Relaxed structures from a DFT study of cyclo[CH(O)CHCHCHCH] adsorbed on Rh(111) precovered with 9.9 O per nm²

They can include metastable forms and reference structures, such as a clean host or a free molecule. Learned potentials proposed many of the starting structures, and made any amorphous part.

A slab (C5H5O11Rh64), relaxed in rev-vdW-DF2 with the first 32 atoms held:
85
Lattice="10.7803 0 0 -5.3901 9.336 0 0 0 22.5" pbc="T T F"
Rh 0 1.556 6
Rh 2.695 1.556 6
Rh 5.39 1.556 6
Rh 8.085 1.556 6
Rh -1.347 3.89 6
Rh 1.347 3.89 6
Rh 4.043 3.89 6
Rh 6.738 3.89 6
Rh -2.695 6.224 6
Rh 0 6.224 6
Rh 2.695 6.224 6
Rh 5.39 6.224 6
Rh -4.043 8.558 6
Rh -1.348 8.558 6
Rh 1.348 8.558 6
Rh 4.043 8.558 6
Rh 1.347 0.778 8.2
Rh 4.043 0.778 8.2
Rh 6.738 0.778 8.2
Rh 9.433 0.778 8.2
Rh 0 3.112 8.2
Rh 2.695 3.112 8.2
Rh 5.39 3.112 8.2
Rh 8.085 3.112 8.2
Rh -1.347 5.446 8.2
Rh 1.347 5.446 8.2
Rh 4.043 5.446 8.2
Rh 6.738 5.446 8.2
Rh -2.695 7.78 8.2
Rh 0 7.78 8.2
Rh 2.695 7.78 8.2
Rh 5.39 7.78 8.2
Rh 2.696 0.003 10.352
Rh 5.397 0.004 10.373
Rh 10.77 0.002 10.367
Rh 1.349 2.337 10.378
Rh 4.043 2.339 10.376
Rh 6.752 2.335 10.372
Rh 9.424 2.33 10.374
Rh -0.017 4.665 10.389
Rh 2.693 4.674 10.382
Rh 5.412 4.665 10.389
Rh 8.085 4.663 10.405
Rh -1.339 6.992 10.365
Rh 1.356 7.005 10.379
Rh 4.035 7.002 10.375
Rh 6.732 6.994 10.364
Rh 2.693 9.327 10.372
Rh -2.702 6.277 12.51
Rh -0.011 1.635 12.58
Rh 5.394 1.645 12.566
Rh 8.081 1.565 12.571
Rh 1.284 3.88 12.591
Rh 4.099 3.882 12.591
Rh -0.038 6.195 12.603
Rh 5.417 6.202 12.599
Rh -4.01 8.602 12.565
Rh -1.396 8.602 12.562
Rh 2.691 1.613 12.829
Rh -1.423 3.955 12.819
Rh 6.808 3.959 12.819
Rh 2.689 6.173 12.803
Rh 1.293 8.547 12.774
Rh 4.079 8.548 12.764
O 6.684 0.864 13.834
O 9.474 0.859 13.841
O -0.172 7.737 13.844
O 5.544 7.741 13.846
O 1.215 2.417 13.934
O 4.167 2.419 13.929
O 1.239 5.355 13.894
O 4.143 5.359 13.891
O 2.689 7.78 13.934
O -2.704 9.274 13.892
O -2.697 6.683 14.425
C 7.338 3.285 14.9
C 8.815 3.281 14.899
C -1.502 4.607 14.934
C 6.882 4.612 14.935
H -1.38 2.401 15.156
H 6.748 2.407 15.155
H 5.881 4.912 15.248
C -2.699 5.523 15.173
H -0.501 4.902 15.25
H -2.697 5.82 16.249

A slab (C5H5O11Rh64), relaxed in rev-vdW-DF2 with the first 32 atoms held:
85
Lattice="10.7803 0 0 -5.3901 9.336 0 0 0 22.5" pbc="T T F"
Rh 0 1.556 6
Rh 2.695 1.556 6
Rh 5.39 1.556 6
Rh 8.085 1.556 6
Rh -1.347 3.89 6
Rh 1.347 3.89 6
Rh 4.043 3.89 6
Rh 6.738 3.89 6
Rh -2.695 6.224 6
Rh 0 6.224 6
Rh 2.695 6.224 6
Rh 5.39 6.224 6
Rh -4.043 8.558 6
Rh -1.348 8.558 6
Rh 1.348 8.558 6
Rh 4.043 8.558 6
Rh 1.347 0.778 8.2
Rh 4.043 0.778 8.2
Rh 6.738 0.778 8.2
Rh 9.433 0.778 8.2
Rh 0 3.112 8.2
Rh 2.695 3.112 8.2
Rh 5.39 3.112 8.2
Rh 8.085 3.112 8.2
Rh -1.347 5.446 8.2
Rh 1.347 5.446 8.2
Rh 4.043 5.446 8.2
Rh 6.738 5.446 8.2
Rh -2.695 7.78 8.2
Rh 0 7.78 8.2
Rh 2.695 7.78 8.2
Rh 5.39 7.78 8.2
Rh 1.357 7.006 10.348
Rh 2.692 9.324 10.348
Rh 2.704 0.002 10.362
Rh -1.352 2.347 10.402
Rh 1.353 2.335 10.373
Rh 4.049 2.331 10.394
Rh 6.736 2.318 10.357
Rh 0.003 4.675 10.381
Rh 2.705 4.667 10.387
Rh 5.365 4.668 10.394
Rh 8.076 4.672 10.37
Rh -4.037 6.998 10.394
Rh -1.338 7.006 10.378
Rh 4.059 6.992 10.4
Rh 0.006 9.323 10.368
Rh 5.393 9.328 10.377
Rh 6.718 3.865 12.514
Rh 5.433 1.589 12.582
Rh 8.079 1.575 12.603
Rh -2.705 6.155 12.576
Rh -0.006 6.224 12.597
Rh 2.748 6.216 12.609
Rh -4.093 8.528 12.576
Rh 4.091 8.503 12.643
Rh -0.026 1.575 12.671
Rh 2.697 1.557 12.705
Rh 1.329 3.936 12.673
Rh 4.155 3.917 12.707
Rh -1.489 3.953 12.669
Rh -1.312 8.57 12.723
Rh 5.433 6.196 12.754
Rh 1.397 8.562 12.897
O 1.304 0.71 13.841
O 9.409 0.762 13.829
O -0.121 3.183 13.817
O 2.716 3.171 13.834
O 1.36 5.486 13.836
O -2.76 7.728 13.771
O 4.11 0.857 13.853
O 6.753 0.935 13.9
O -0.044 7.682 13.915
O 2.862 7.683 13.925
O -2.296 5.229 14.364
C 6.504 3.779 14.616
C 5.066 4.047 14.719
C 4.904 5.497 14.846
C 6.174 6.117 14.858
H 6.879 2.826 14.998
C 7.245 5.034 15.041
H 4.397 3.358 15.24
H 3.979 5.969 15.178
H 6.337 7.132 15.218
H 7.504 4.979 16.123

A slab (C5H5O11Rh64), relaxed in rev-vdW-DF2 with the first 32 atoms held:
85
Lattice="10.7803 0 0 -5.3901 9.336 0 0 0 22.5" pbc="T T F"
Rh 0 1.556 6
Rh 2.695 1.556 6
Rh 5.39 1.556 6
Rh 8.085 1.556 6
Rh -1.347 3.89 6
Rh 1.347 3.89 6
Rh 4.043 3.89 6
Rh 6.738 3.89 6
Rh -2.695 6.224 6
Rh 0 6.224 6
Rh 2.695 6.224 6
Rh 5.39 6.224 6
Rh -4.043 8.558 6
Rh -1.348 8.558 6
Rh 1.348 8.558 6
Rh 4.043 8.558 6
Rh 1.347 0.778 8.2
Rh 4.043 0.778 8.2
Rh 6.738 0.778 8.2
Rh 9.433 0.778 8.2
Rh 0 3.112 8.2
Rh 2.695 3.112 8.2
Rh 5.39 3.112 8.2
Rh 8.085 3.112 8.2
Rh -1.347 5.446 8.2
Rh 1.347 5.446 8.2
Rh 4.043 5.446 8.2
Rh 6.738 5.446 8.2
Rh -2.695 7.78 8.2
Rh 0 7.78 8.2
Rh 2.695 7.78 8.2
Rh 5.39 7.78 8.2
Rh 2.7 4.682 10.339
Rh 5.381 9.326 10.339
Rh 1.348 2.333 10.358
Rh 4.062 2.337 10.376
Rh 9.427 2.333 10.375
Rh 6.74 2.353 10.405
Rh -0.001 4.673 10.375
Rh 5.403 4.67 10.385
Rh 8.083 4.669 10.423
Rh -1.364 6.991 10.405
Rh 1.351 7.012 10.378
Rh 4.042 7.002 10.368
Rh 6.742 6.989 10.385
Rh -2.688 9.318 10.376
Rh 0.003 9.334 10.358
Rh 2.688 9.328 10.378
Rh -1.285 3.854 12.52
Rh 2.71 1.548 12.636
Rh 0.027 1.57 12.582
Rh 5.42 1.626 12.625
Rh 8.068 1.623 12.591
Rh 1.349 3.859 12.582
Rh 4.11 3.884 12.615
Rh -0.066 6.206 12.591
Rh 5.417 6.208 12.558
Rh -4.003 8.503 12.615
Rh -1.393 8.499 12.625
Rh 6.81 3.915 12.82
Rh -2.68 6.149 12.818
Rh 2.658 6.214 12.779
Rh 1.296 8.588 12.832
Rh 4.033 8.595 12.779
O 1.353 0.756 13.813
O 4.071 0.763 13.806
O 9.433 0.951 13.837
O 2.717 3.119 13.814
O 1.198 5.359 13.837
O 4.119 5.406 13.838
O 5.464 7.734 13.838
O 6.742 0.94 13.898
O -0.139 7.696 13.897
O 2.685 7.786 13.945
O -0.914 3.641 14.441
C 7.457 3.648 14.929
C 6.537 4.71 14.902
C -2.126 5.722 14.93
C 7.275 5.988 14.903
H 7.217 2.634 15.249
C -1.932 4.228 15.172
H 5.485 4.644 15.172
H -1.367 6.438 15.248
H -3.974 6.932 15.172
H -1.689 4.088 16.252

A slab (O10Rh64), relaxed in rev-vdW-DF2 with the first 32 atoms held:
74
Lattice="10.7803 0 0 -5.3901 9.336 0 0 0 22.5" pbc="T T F"
Rh 0 1.556 6
Rh 2.695 1.556 6
Rh 5.39 1.556 6
Rh 8.085 1.556 6
Rh -1.347 3.89 6
Rh 1.347 3.89 6
Rh 4.043 3.89 6
Rh 6.738 3.89 6
Rh -2.695 6.224 6
Rh 0 6.224 6
Rh 2.695 6.224 6
Rh 5.39 6.224 6
Rh -4.043 8.558 6
Rh -1.348 8.558 6
Rh 1.348 8.558 6
Rh 4.043 8.558 6
Rh 1.347 0.778 8.2
Rh 4.043 0.778 8.2
Rh 6.738 0.778 8.2
Rh 9.433 0.778 8.2
Rh 0 3.112 8.2
Rh 2.695 3.112 8.2
Rh 5.39 3.112 8.2
Rh 8.085 3.112 8.2
Rh -1.347 5.446 8.2
Rh 1.347 5.446 8.2
Rh 4.043 5.446 8.2
Rh 6.738 5.446 8.2
Rh -2.695 7.78 8.2
Rh 0 7.78 8.2
Rh 2.695 7.78 8.2
Rh 5.39 7.78 8.2
Rh 8.084 4.669 10.336
Rh 1.346 2.335 10.372
Rh 4.051 2.335 10.371
Rh 6.739 2.321 10.373
Rh 9.436 2.322 10.372
Rh 0.013 4.672 10.371
Rh 2.696 4.68 10.354
Rh 5.381 4.672 10.369
Rh -1.337 7.008 10.374
Rh 1.36 7.009 10.401
Rh 4.032 7.008 10.398
Rh 6.73 7.007 10.369
Rh -2.691 9.328 10.371
Rh 0.006 9.332 10.358
Rh 2.695 9.322 10.402
Rh 5.38 9.33 10.354
Rh -1.397 3.919 12.508
Rh 6.777 3.92 12.507
Rh -2.701 6.176 12.505
Rh -0.03 1.618 12.616
Rh 2.684 1.563 12.63
Rh 5.411 1.622 12.614
Rh 8.075 1.645 12.636
Rh 1.28 3.885 12.616
Rh 4.094 3.882 12.616
Rh -0.082 6.188 12.636
Rh 5.454 6.188 12.632
Rh -4.011 8.518 12.616
Rh -1.394 8.509 12.614
Rh 2.684 6.198 12.861
Rh 1.306 8.582 12.884
Rh 4.06 8.581 12.861
O 1.327 0.773 13.803
O 4.054 0.773 13.788
O 2.689 3.133 13.803
O 6.728 0.986 13.909
O 9.428 0.979 13.9
O 4.206 5.349 13.896
O 1.171 5.35 13.9
O -0.185 7.685 13.908
O 5.557 7.687 13.896
O 2.692 7.782 14.001
